Relaxed surfaces of Sn3Ti4C4Ta2 (P63/mmc)

Miller indices refer to the conventional cell with roughly a = 3.2 Å, c = 42.8 Å. A slab's termination, or an adsorbate's site, needn't be the most stable one. Unless it was free, the lattice is the bulk crystal's, which may come from another functional.

A (0001) slab with H added as an adsorbate (C32HSn24Ta16Ti32), relaxed in r2SCAN with the first 52 atoms held:
105
Lattice="6.3575 0 0 -3.1787 5.5057 0 0 0 54.9216" pbc="T T F"
Sn 1.589 0.918 6.042
Sn 4.768 0.918 6.042
Sn 0 3.67 6.042
Sn 3.179 3.67 6.042
Ti 0 0 8.543
Ti 3.179 0 8.543
Ti -1.589 2.753 8.543
Ti 1.589 2.753 8.543
C 0 1.835 9.582
C 3.179 1.835 9.582
C -1.589 4.588 9.582
C 1.589 4.588 9.582
Ta 1.589 0.918 10.899
Ta 4.768 0.918 10.899
Ta 0 3.67 10.899
Ta 3.179 3.67 10.899
C 0 0 12.198
C 3.179 0 12.198
C -1.589 2.753 12.198
C 1.589 2.753 12.198
Ti 0 1.835 13.247
Ti 3.179 1.835 13.247
Ti -1.589 4.588 13.247
Ti 1.589 4.588 13.247
Sn 1.589 0.918 15.561
Sn 4.768 0.918 15.561
Sn 0 3.67 15.561
Sn 3.179 3.67 15.561
Ti 0 1.835 17.862
Ti 3.179 1.835 17.862
Ti -1.589 4.588 17.862
Ti 1.589 4.588 17.862
C 0 0 18.925
C 3.179 0 18.925
C -1.589 2.753 18.925
C 1.589 2.753 18.925
Ta 1.589 0.918 20.232
Ta 4.768 0.918 20.232
Ta 0 3.67 20.232
Ta 3.179 3.67 20.232
C 0 1.835 21.543
C 3.179 1.835 21.543
C -1.589 4.588 21.543
C 1.589 4.588 21.543
Ti 0 0 22.605
Ti 3.179 0 22.605
Ti -1.589 2.753 22.605
Ti 1.589 2.753 22.605
Sn 1.589 0.918 24.897
Sn 4.768 0.918 24.897
Sn 0 3.67 24.897
Sn 3.179 3.67 24.897
Sn -0.003 1.841 27.609
Sn 3.176 1.841 27.609
Sn -1.592 4.594 27.609
Sn 1.586 4.593 27.609
Ti -0.004 0.006 29.902
Ti 3.175 0.006 29.902
Ti -1.593 2.759 29.902
Ti 1.586 2.759 29.902
C 1.586 0.924 30.975
C 4.764 0.924 30.975
C -0.004 3.677 30.975
C 3.175 3.677 30.975
Ta -0.004 1.841 32.281
Ta 3.175 1.841 32.281
Ta -1.593 4.594 32.281
Ta 1.585 4.594 32.281
C -0.004 0.006 33.587
C 3.175 0.006 33.587
C -1.593 2.759 33.587
C 1.585 2.759 33.587
Ti 1.585 0.924 34.658
Ti 4.764 0.924 34.658
Ti -0.004 3.677 34.658
Ti 3.175 3.677 34.658
Sn -0.004 1.842 36.954
Sn 3.174 1.842 36.954
Sn -1.594 4.595 36.954
Sn 1.585 4.595 36.954
Ti 1.584 0.924 39.272
Ti 4.763 0.925 39.267
Ti -0.006 3.678 39.272
Ti 3.174 3.678 39.272
C 3.173 0.007 40.322
C 6.352 0.007 40.322
C 1.584 2.76 40.319
C 4.763 2.76 40.322
Ta -0.007 1.842 41.62
Ta 3.175 1.842 41.62
Ta -1.595 4.596 41.627
Ta 1.584 4.598 41.62
C 1.584 0.922 42.944
C 4.763 0.925 42.926
C -0.008 3.68 42.944
C 3.176 3.679 42.944
Ti 3.192 0.018 43.989
Ti 6.334 0.018 43.989
Ti 4.763 2.74 43.989
Ti 1.584 2.76 43.962
Sn -1.593 4.597 46.249
Sn -0.01 1.841 46.462
Sn 3.18 1.842 46.458
Sn 1.586 4.603 46.459
H -1.592 4.599 47.953

A (0001) slab with H added as an adsorbate (C32HSn24Ta16Ti32), relaxed in r2SCAN with the first 52 atoms held:
105
Lattice="6.3575 0 0 -3.1787 5.5057 0 0 0 54.9216" pbc="T T F"
Sn 1.589 0.918 6.042
Sn 4.768 0.918 6.042
Sn 0 3.67 6.042
Sn 3.179 3.67 6.042
Ti 0 0 8.543
Ti 3.179 0 8.543
Ti -1.589 2.753 8.543
Ti 1.589 2.753 8.543
C 0 1.835 9.582
C 3.179 1.835 9.582
C -1.589 4.588 9.582
C 1.589 4.588 9.582
Ta 1.589 0.918 10.899
Ta 4.768 0.918 10.899
Ta 0 3.67 10.899
Ta 3.179 3.67 10.899
C 0 0 12.198
C 3.179 0 12.198
C -1.589 2.753 12.198
C 1.589 2.753 12.198
Ti 0 1.835 13.247
Ti 3.179 1.835 13.247
Ti -1.589 4.588 13.247
Ti 1.589 4.588 13.247
Sn 1.589 0.918 15.561
Sn 4.768 0.918 15.561
Sn 0 3.67 15.561
Sn 3.179 3.67 15.561
Ti 0 1.835 17.862
Ti 3.179 1.835 17.862
Ti -1.589 4.588 17.862
Ti 1.589 4.588 17.862
C 0 0 18.925
C 3.179 0 18.925
C -1.589 2.753 18.925
C 1.589 2.753 18.925
Ta 1.589 0.918 20.232
Ta 4.768 0.918 20.232
Ta 0 3.67 20.232
Ta 3.179 3.67 20.232
C 0 1.835 21.543
C 3.179 1.835 21.543
C -1.589 4.588 21.543
C 1.589 4.588 21.543
Ti 0 0 22.605
Ti 3.179 0 22.605
Ti -1.589 2.753 22.605
Ti 1.589 2.753 22.605
Sn 1.589 0.918 24.897
Sn 4.768 0.918 24.897
Sn 0 3.67 24.897
Sn 3.179 3.67 24.897
Sn -0.091 1.784 27.615
Sn 3.088 1.783 27.615
Sn -1.679 4.536 27.615
Sn 1.5 4.536 27.615
Ti 1.508 2.706 29.911
Ti 4.687 2.706 29.911
Ti -0.081 5.459 29.911
Ti 3.098 5.459 29.911
C 1.507 0.87 30.984
C 4.686 0.87 30.983
C -0.082 3.623 30.984
C 3.097 3.623 30.983
Ta -0.081 1.788 32.291
Ta 3.097 1.788 32.291
Ta -1.671 4.541 32.291
Ta 1.508 4.541 32.29
C 1.509 2.706 33.596
C 4.687 2.706 33.597
C -0.081 5.459 33.596
C 3.098 5.459 33.597
Ti 1.508 0.871 34.669
Ti 4.687 0.871 34.667
Ti -0.08 3.624 34.667
Ti 3.098 3.624 34.667
Sn -0.082 1.79 36.965
Sn 3.098 1.788 36.965
Sn -1.67 4.54 36.965
Sn 1.509 4.542 36.966
Ti 1.511 0.873 39.285
Ti 4.69 0.87 39.287
Ti -0.08 3.625 39.288
Ti 3.098 3.627 39.287
C 1.51 2.705 40.333
C 4.689 2.707 40.332
C -0.082 5.461 40.333
C 3.099 5.46 40.334
Ta -0.077 1.788 41.632
Ta 3.099 1.789 41.632
Ta -1.669 4.545 41.632
Ta 1.507 4.541 41.637
C 1.505 0.869 42.947
C 4.688 0.873 42.951
C -0.076 3.626 42.958
C 3.1 3.623 42.951
Ti 1.519 2.698 43.996
Ti 4.688 2.706 43.97
Ti -0.082 5.472 43.996
Ti 3.087 5.453 43.992
Sn -0.063 1.791 46.397
Sn 1.484 4.527 46.407
Sn -1.66 4.556 46.397
Sn 3.219 1.859 46.567
H 1.038 0.6 47.534
